Relaxed crystal structures

SnSi2N4 (Fd-3m), relaxed in r2SCAN:
{"group": "Fd-3m", "origin": 2, "cell": {"a": 8.188}, "sites": [["Sn", "8a", 0.125, 0.125, 0.125], ["Si", "16d", 0.5, 0.5, 0.5], ["N", "32e", 0.2674, 0.2674, 0.2674]]}

ThSi2N4 (Pnma), relaxed in r2SCAN:
{"group": "Pnma", "cell": {"a": 10.001, "b": 2.947, "c": 10.035}, "sites": [["Th", "4c", 0.7531, 0.25, 0.657], ["Si", "4c", 0.4478, 0.25, 0.1032], ["Si", "4c", 0.4499, 0.25, 0.6132], ["N", "4c", 0.1668, 0.25, 0.164], ["N", "4c", 0.1073, 0.25, 0.4822], ["N", "4c", 0.5336, 0.25, 0.7875], ["N", "4c", 0.4208, 0.25, 0.4326]]}

HfSi2N4 (Pnma), relaxed in r2SCAN:
{"group": "Pnma", "cell": {"a": 8.649, "b": 2.852, "c": 9.894}, "sites": [["Hf", "4c", 0.7589, 0.25, 0.6542], ["Si", "4c", 0.4176, 0.25, 0.1057], ["Si", "4c", 0.4399, 0.25, 0.6148], ["N", "4c", 0.2059, 0.25, 0.1654], ["N", "4c", 0.1148, 0.25, 0.4699], ["N", "4c", 0.5317, 0.25, 0.7838], ["N", "4c", 0.413, 0.25, 0.4312]]}

GeSi2N4 (I-42d), relaxed in r2SCAN:
{"group": "I-42d", "cell": {"a": 6.538, "c": 6.624}, "sites": [["Ge", "4b", 0, 0, 0.5], ["Si", "8d", 0.1167, 0.25, 0.125], ["N", "16e", 0.2707, 0.464, 0.1602]]}
